Relaxed structures from a DFT study of EtSH adsorbed on Ru(0001), with a full layer of H in fcc hollows

They can include metastable forms and reference structures, such as a clean host or a free molecule. Learned potentials proposed many of the starting structures, and made any amorphous part.

A slab (C2H22Ru64S), relaxed in r2SCAN+rVV10 with the first 32 atoms held:
89
Lattice="10.788 0 0 -5.394 9.3427 0 0 0 28" pbc="T T F"
Ru 0 1.557 5
Ru 2.697 1.557 5
Ru 5.394 1.557 5
Ru 8.091 1.557 5
Ru -1.349 3.893 5
Ru 1.349 3.893 5
Ru 4.045 3.893 5
Ru 6.743 3.893 5
Ru -2.697 6.229 5
Ru 0 6.229 5
Ru 2.697 6.229 5
Ru 5.394 6.229 5
Ru -4.045 8.564 5
Ru -1.349 8.564 5
Ru 1.349 8.564 5
Ru 4.045 8.564 5
Ru 1.349 0.779 7.126
Ru 4.045 0.779 7.126
Ru 6.743 0.779 7.126
Ru 9.44 0.779 7.126
Ru 0 3.114 7.126
Ru 2.697 3.114 7.126
Ru 5.394 3.114 7.126
Ru 8.091 3.114 7.126
Ru -1.349 5.45 7.126
Ru 1.349 5.45 7.126
Ru 4.045 5.45 7.126
Ru 6.743 5.45 7.126
Ru -2.697 7.786 7.126
Ru 0 7.786 7.126
Ru 2.697 7.786 7.126
Ru 5.394 7.786 7.126
Ru 0.009 1.552 9.243
Ru 2.698 1.552 9.247
Ru 5.398 1.556 9.226
Ru 8.097 1.556 9.226
Ru -1.344 3.888 9.227
Ru 1.354 3.89 9.232
Ru 4.052 3.889 9.225
Ru 6.747 3.89 9.236
Ru -2.694 6.227 9.228
Ru 0.005 6.225 9.23
Ru 2.703 6.225 9.231
Ru 5.401 6.226 9.226
Ru -4.04 8.566 9.245
Ru -1.344 8.562 9.232
Ru 1.354 8.562 9.23
Ru 4.051 8.561 9.232
Ru 4.059 0.771 11.335
Ru 6.75 0.777 11.331
Ru 9.441 0.773 11.336
Ru 0.003 3.118 11.335
Ru 2.708 3.117 11.336
Ru 5.402 3.111 11.334
Ru 8.1 3.109 11.335
Ru -1.344 5.446 11.331
Ru 1.356 5.448 11.335
Ru 4.054 5.447 11.334
Ru 6.75 5.448 11.335
Ru -2.686 7.777 11.335
Ru 0.009 7.78 11.334
Ru 2.703 7.78 11.335
Ru 5.398 7.775 11.337
Ru 1.357 0.774 11.387
H 1.361 2.426 12.345
H 8.095 -0.001 12.371
H -1.326 2.322 12.378
H 4.042 2.325 12.367
H 6.751 2.333 12.372
H -2.69 4.664 12.371
H 0.006 4.667 12.372
H 2.712 4.673 12.372
H 5.405 4.663 12.372
H -4.036 7.023 12.378
H -1.335 6.997 12.373
H 1.357 7.001 12.373
H 4.056 6.993 12.373
H -2.609 9.293 12.356
H 0.022 9.334 12.368
H 5.307 9.279 12.356
H 2.61 2.741 14.288
H 4.137 0.736 14.447
H 0.196 1.64 14.497
S 1.238 0.792 14.565
C 2.499 2 15.086
C 3.806 1.271 15.339
H 4.584 1.991 15.601
H 2.14 2.503 15.983
H 3.708 0.553 16.154

A slab (C2H22Ru64S), relaxed in r2SCAN+rVV10 with the first 32 atoms held:
89
Lattice="10.788 0 0 -5.394 9.3427 0 0 0 28" pbc="T T F"
Ru 0 1.557 5
Ru 2.697 1.557 5
Ru 5.394 1.557 5
Ru 8.091 1.557 5
Ru -1.349 3.893 5
Ru 1.349 3.893 5
Ru 4.045 3.893 5
Ru 6.743 3.893 5
Ru -2.697 6.229 5
Ru 0 6.229 5
Ru 2.697 6.229 5
Ru 5.394 6.229 5
Ru -4.045 8.564 5
Ru -1.349 8.564 5
Ru 1.349 8.564 5
Ru 4.045 8.564 5
Ru 1.349 0.779 7.126
Ru 4.045 0.779 7.126
Ru 6.743 0.779 7.126
Ru 9.44 0.779 7.126
Ru 0 3.114 7.126
Ru 2.697 3.114 7.126
Ru 5.394 3.114 7.126
Ru 8.091 3.114 7.126
Ru -1.349 5.45 7.126
Ru 1.349 5.45 7.126
Ru 4.045 5.45 7.126
Ru 6.743 5.45 7.126
Ru -2.697 7.786 7.126
Ru 0 7.786 7.126
Ru 2.697 7.786 7.126
Ru 5.394 7.786 7.126
Ru 0.01 1.552 9.245
Ru 2.697 1.552 9.245
Ru 5.397 1.556 9.226
Ru 8.097 1.556 9.227
Ru -1.346 3.889 9.225
Ru 1.354 3.89 9.232
Ru 4.05 3.888 9.227
Ru 6.747 3.891 9.237
Ru -2.694 6.226 9.226
Ru 0.004 6.225 9.231
Ru 2.703 6.225 9.23
Ru 5.4 6.226 9.228
Ru -4.041 8.565 9.244
Ru -1.344 8.562 9.232
Ru 1.353 8.562 9.231
Ru 4.051 8.562 9.232
Ru 4.057 0.771 11.335
Ru 6.748 0.777 11.331
Ru 9.442 0.771 11.337
Ru 0.005 3.114 11.336
Ru 2.709 3.118 11.336
Ru 5.4 3.109 11.335
Ru 8.099 3.11 11.335
Ru -1.344 5.447 11.332
Ru 1.356 5.448 11.335
Ru 4.053 5.446 11.333
Ru 6.749 5.448 11.335
Ru -2.687 7.777 11.335
Ru 0.009 7.78 11.335
Ru 2.703 7.779 11.335
Ru 5.398 7.776 11.337
Ru 1.355 0.774 11.382
H 1.356 2.422 12.347
H -1.331 2.327 12.37
H 4.038 2.321 12.377
H 6.756 2.333 12.372
H -2.689 4.662 12.372
H 0.003 4.673 12.368
H 2.709 4.666 12.375
H 5.406 4.665 12.37
H -4.038 7.022 12.379
H -1.337 6.994 12.371
H 1.358 7.001 12.374
H 4.055 6.997 12.374
H -2.601 9.286 12.359
H 0.014 9.338 12.372
H 2.695 9.336 12.367
H 5.323 9.29 12.358
H 0.126 2.761 14.31
H 9.367 0.772 14.457
H 2.523 1.639 14.517
S 1.476 0.799 14.603
C 0.223 2.022 15.11
C 9.696 1.304 15.353
H 8.922 2.029 15.611
H 0.578 2.525 16.01
H 9.782 0.583 16.167

A slab (C2H22Ru64S), relaxed in r2SCAN+rVV10 with the first 32 atoms held:
89
Lattice="10.788 0 0 -5.394 9.3427 0 0 0 28" pbc="T T F"
Ru 0 1.557 5
Ru 2.697 1.557 5
Ru 5.394 1.557 5
Ru 8.091 1.557 5
Ru -1.349 3.893 5
Ru 1.349 3.893 5
Ru 4.045 3.893 5
Ru 6.743 3.893 5
Ru -2.697 6.229 5
Ru 0 6.229 5
Ru 2.697 6.229 5
Ru 5.394 6.229 5
Ru -4.045 8.564 5
Ru -1.349 8.564 5
Ru 1.349 8.564 5
Ru 4.045 8.564 5
Ru 1.349 0.779 7.126
Ru 4.045 0.779 7.126
Ru 6.743 0.779 7.126
Ru 9.44 0.779 7.126
Ru 0 3.114 7.126
Ru 2.697 3.114 7.126
Ru 5.394 3.114 7.126
Ru 8.091 3.114 7.126
Ru -1.349 5.45 7.126
Ru 1.349 5.45 7.126
Ru 4.045 5.45 7.126
Ru 6.743 5.45 7.126
Ru -2.697 7.786 7.126
Ru 0 7.786 7.126
Ru 2.697 7.786 7.126
Ru 5.394 7.786 7.126
Ru 0.006 1.554 9.227
Ru 2.702 1.555 9.237
Ru 5.398 1.554 9.228
Ru 8.097 1.555 9.232
Ru -1.342 3.89 9.231
Ru 1.355 3.89 9.228
Ru 4.049 3.89 9.227
Ru 6.747 3.89 9.231
Ru -2.692 6.226 9.232
Ru 0.006 6.225 9.233
Ru 2.702 6.229 9.24
Ru 5.399 6.226 9.232
Ru -4.041 8.563 9.228
Ru -1.343 8.563 9.229
Ru 1.356 8.56 9.24
Ru 4.047 8.56 9.242
Ru 1.356 0.774 11.336
Ru 4.055 0.773 11.337
Ru 6.747 0.777 11.335
Ru 9.449 0.778 11.338
Ru 0.008 3.111 11.335
Ru 2.705 3.112 11.336
Ru 5.399 3.11 11.332
Ru 8.1 3.113 11.336
Ru -1.342 5.445 11.336
Ru 1.354 5.444 11.339
Ru 4.055 5.442 11.335
Ru 6.751 5.446 11.336
Ru -2.69 7.783 11.333
Ru 0.006 7.781 11.337
Ru 5.407 7.781 11.337
Ru 2.703 7.782 11.364
H 8.101 0.055 12.351
H -1.338 2.335 12.373
H 1.36 2.329 12.372
H 4.056 2.328 12.373
H 6.749 2.34 12.363
H -2.688 4.665 12.374
H 0.011 4.662 12.374
H 2.708 4.683 12.378
H 5.405 4.662 12.373
H -4.033 7.002 12.374
H -1.342 7.003 12.371
H 1.3 6.966 12.364
H 4.109 6.971 12.352
H -2.686 9.34 12.373
H 0.019 9.331 12.378
H 5.395 9.327 12.373
H 9.4 0.468 14.291
H 6.952 1.084 14.479
H 3.945 7.193 14.752
S 2.759 7.823 14.809
C 8.79 0.155 15.145
C 7.617 1.095 15.346
H 7.977 2.118 15.475
H 9.425 0.113 16.03
H 7.034 0.819 16.226

A slab (C2H22Ru64S), relaxed in r2SCAN+rVV10 with the first 32 atoms held:
89
Lattice="10.788 0 0 -5.394 9.3427 0 0 0 28" pbc="T T F"
Ru 0 1.557 5
Ru 2.697 1.557 5
Ru 5.394 1.557 5
Ru 8.091 1.557 5
Ru -1.349 3.893 5
Ru 1.349 3.893 5
Ru 4.045 3.893 5
Ru 6.743 3.893 5
Ru -2.697 6.229 5
Ru 0 6.229 5
Ru 2.697 6.229 5
Ru 5.394 6.229 5
Ru -4.045 8.564 5
Ru -1.349 8.564 5
Ru 1.349 8.564 5
Ru 4.045 8.564 5
Ru 1.349 0.779 7.126
Ru 4.045 0.779 7.126
Ru 6.743 0.779 7.126
Ru 9.44 0.779 7.126
Ru 0 3.114 7.126
Ru 2.697 3.114 7.126
Ru 5.394 3.114 7.126
Ru 8.091 3.114 7.126
Ru -1.349 5.45 7.126
Ru 1.349 5.45 7.126
Ru 4.045 5.45 7.126
Ru 6.743 5.45 7.126
Ru -2.697 7.786 7.126
Ru 0 7.786 7.126
Ru 2.697 7.786 7.126
Ru 5.394 7.786 7.126
Ru 0.01 1.551 9.247
Ru 5.395 1.555 9.225
Ru 8.098 1.556 9.227
Ru -1.345 3.887 9.224
Ru 1.355 3.888 9.231
Ru 4.051 3.889 9.223
Ru 6.748 3.89 9.236
Ru -2.695 6.228 9.223
Ru 0.005 6.225 9.229
Ru 2.703 6.225 9.23
Ru 5.4 6.226 9.224
Ru -1.345 8.563 9.232
Ru 1.355 8.562 9.228
Ru 4.053 8.562 9.231
Ru 2.696 1.551 9.252
Ru -4.04 8.57 9.253
Ru 4.07 0.774 11.331
Ru 6.747 0.778 11.328
Ru 9.434 0.774 11.334
Ru 0 3.122 11.33
Ru 2.713 3.124 11.336
Ru 5.401 3.11 11.332
Ru 8.102 3.109 11.334
Ru -1.346 5.445 11.327
Ru 4.052 5.447 11.333
Ru 6.75 5.444 11.332
Ru 1.357 5.45 11.332
Ru -2.682 7.769 11.328
Ru 0.011 7.781 11.332
Ru 2.701 7.779 11.332
Ru 5.395 7.769 11.336
Ru 1.353 0.776 11.449
H 1.368 2.528 12.347
H 5.262 9.247 12.349
H -2.59 9.278 12.33
H 8.09 0.001 12.368
H -1.323 2.318 12.38
H 4.03 2.319 12.381
H 6.755 2.336 12.369
H -2.691 4.664 12.371
H -0.004 4.675 12.365
H 2.717 4.67 12.374
H 5.41 4.665 12.369
H -4.036 7.02 12.37
H -1.324 6.989 12.364
H 1.356 7.004 12.373
H 4.055 6.991 12.374
H 0.014 9.334 12.376
S 1.241 0.959 14.219
H -2.159 8.049 14.343
H 6.103 8.008 14.351
H 2.52 1.297 14.467
C -4.121 8.659 15.025
C -2.724 8.127 15.272
H -2.782 7.13 15.713
H -4.687 8.759 15.952
H -2.173 8.772 15.96

A slab (C2H22Ru64S), relaxed in rev-vdW-DF2 with the first 32 atoms held:
89
Lattice="10.8452 0 0 -5.4226 9.3922 0 0 0 28.1484" pbc="T T F"
Ru 0 1.565 5.027
Ru 2.711 1.565 5.027
Ru 5.423 1.565 5.027
Ru 8.134 1.565 5.027
Ru -1.356 3.914 5.027
Ru 1.356 3.914 5.027
Ru 4.066 3.914 5.027
Ru 6.779 3.914 5.027
Ru -2.711 6.262 5.027
Ru 0 6.262 5.027
Ru 2.711 6.262 5.027
Ru 5.423 6.262 5.027
Ru -4.066 8.609 5.027
Ru -1.356 8.609 5.027
Ru 1.356 8.609 5.027
Ru 4.066 8.609 5.027
Ru 1.356 0.783 7.164
Ru 4.066 0.783 7.164
Ru 6.779 0.783 7.164
Ru 9.49 0.783 7.164
Ru 0 3.131 7.164
Ru 2.711 3.131 7.164
Ru 5.423 3.131 7.164
Ru 8.134 3.131 7.164
Ru -1.356 5.479 7.164
Ru 1.356 5.479 7.164
Ru 4.066 5.479 7.164
Ru 6.779 5.479 7.164
Ru -2.711 7.827 7.164
Ru 0 7.827 7.164
Ru 2.711 7.827 7.164
Ru 5.423 7.827 7.164
Ru 0.009 1.56 9.29
Ru 2.712 1.56 9.294
Ru 5.426 1.564 9.275
Ru 8.14 1.564 9.275
Ru -1.351 3.909 9.276
Ru 1.361 3.91 9.28
Ru 4.074 3.91 9.274
Ru 6.783 3.911 9.284
Ru -2.708 6.26 9.277
Ru 0.005 6.258 9.278
Ru 2.717 6.258 9.279
Ru 5.429 6.258 9.275
Ru -4.062 8.611 9.292
Ru -1.351 8.607 9.28
Ru 1.361 8.607 9.279
Ru 4.073 8.607 9.28
Ru 1.363 0.778 11.444
Ru 4.079 0.775 11.393
Ru 6.785 0.781 11.39
Ru 9.491 0.777 11.394
Ru 0.003 3.135 11.393
Ru 2.72 3.133 11.394
Ru 5.43 3.128 11.393
Ru 8.142 3.126 11.394
Ru -1.351 5.475 11.39
Ru 1.363 5.477 11.394
Ru 4.074 5.475 11.393
Ru 6.785 5.476 11.394
Ru -2.701 7.819 11.394
Ru 0.008 7.822 11.393
Ru 2.716 7.822 11.394
Ru 5.426 7.817 11.394
H 8.138 -0.001 12.438
H -1.335 2.336 12.444
H 4.064 2.337 12.434
H 6.786 2.345 12.44
H 1.368 2.432 12.417
H -2.705 4.689 12.439
H 0.005 4.692 12.44
H 2.725 4.696 12.44
H 5.433 4.688 12.44
H -1.344 7.035 12.441
H 1.363 7.039 12.44
H 4.076 7.032 12.44
H -4.058 7.058 12.444
H -2.631 9.347 12.427
H 5.342 9.333 12.425
H 0.018 9.385 12.437
H 2.662 2.716 14.384
H 4.158 0.675 14.565
S 1.236 0.785 14.645
H 0.205 1.664 14.583
C 2.524 1.972 15.186
C 3.815 1.215 15.46
H 4.608 1.922 15.746
H 2.158 2.488 16.085
H 3.688 0.487 16.274

A slab (C2H22Ru64S), relaxed in vdW-DF2 with the first 32 atoms held:
89
Lattice="11.1785 0 0 -5.5893 9.6809 0 0 0 29.0136" pbc="T T F"
Ru 0 1.613 5.181
Ru 2.795 1.613 5.181
Ru 5.589 1.613 5.181
Ru 8.384 1.613 5.181
Ru -1.398 4.034 5.181
Ru 1.398 4.034 5.181
Ru 4.191 4.034 5.181
Ru 6.987 4.034 5.181
Ru -2.795 6.455 5.181
Ru 0 6.455 5.181
Ru 2.795 6.455 5.181
Ru 5.589 6.455 5.181
Ru -4.191 8.874 5.181
Ru -1.398 8.874 5.181
Ru 1.398 8.874 5.181
Ru 4.191 8.874 5.181
Ru 1.398 0.807 7.384
Ru 4.191 0.807 7.384
Ru 6.987 0.807 7.384
Ru 9.782 0.807 7.384
Ru 0 3.227 7.384
Ru 2.795 3.227 7.384
Ru 5.589 3.227 7.384
Ru 8.384 3.227 7.384
Ru -1.398 5.647 7.384
Ru 1.398 5.647 7.384
Ru 4.191 5.647 7.384
Ru 6.987 5.647 7.384
Ru -2.795 8.068 7.384
Ru 0 8.068 7.384
Ru 2.795 8.068 7.384
Ru 5.589 8.068 7.384
Ru 0.007 1.609 9.57
Ru 2.798 1.609 9.571
Ru 5.595 1.611 9.563
Ru 8.39 1.611 9.564
Ru -1.392 4.03 9.563
Ru 1.403 4.031 9.565
Ru 4.199 4.031 9.562
Ru 6.992 4.031 9.568
Ru -2.79 6.451 9.565
Ru 0.005 6.451 9.565
Ru 2.801 6.451 9.566
Ru 5.596 6.451 9.563
Ru -4.186 8.873 9.57
Ru -1.392 8.871 9.566
Ru 1.403 8.872 9.566
Ru 4.198 8.871 9.566
Ru 4.2 0.8 11.745
Ru 6.993 0.804 11.745
Ru 9.787 0.802 11.748
Ru 0.004 3.227 11.745
Ru 2.802 3.227 11.743
Ru 5.596 3.224 11.745
Ru 8.392 3.223 11.746
Ru -1.392 5.644 11.745
Ru 1.404 5.645 11.746
Ru 4.199 5.644 11.746
Ru 6.993 5.646 11.747
Ru -2.787 8.064 11.746
Ru 0.006 8.064 11.746
Ru 2.801 8.064 11.746
Ru 5.595 8.063 11.747
Ru 1.405 0.802 11.759
H -1.384 2.414 12.774
H 4.193 2.415 12.762
H 6.991 2.418 12.77
H 1.403 2.451 12.751
H -2.789 4.837 12.768
H 0.006 4.837 12.77
H 2.803 4.84 12.768
H 5.596 4.835 12.77
H -4.185 7.265 12.772
H -1.39 7.256 12.769
H 1.403 7.257 12.769
H 4.198 7.254 12.769
H -2.76 9.664 12.763
H 0.009 9.677 12.77
H 2.8 9.68 12.769
H 5.564 9.659 12.764
H 2.619 2.945 14.884
H 4.316 1.075 15.138
H 0.307 1.745 15.416
S 1.392 0.955 15.572
C 2.644 2.322 15.78
C 4.035 1.709 15.982
H 4.78 2.505 16.065
H 2.35 2.927 16.637
H 4.074 1.107 16.892
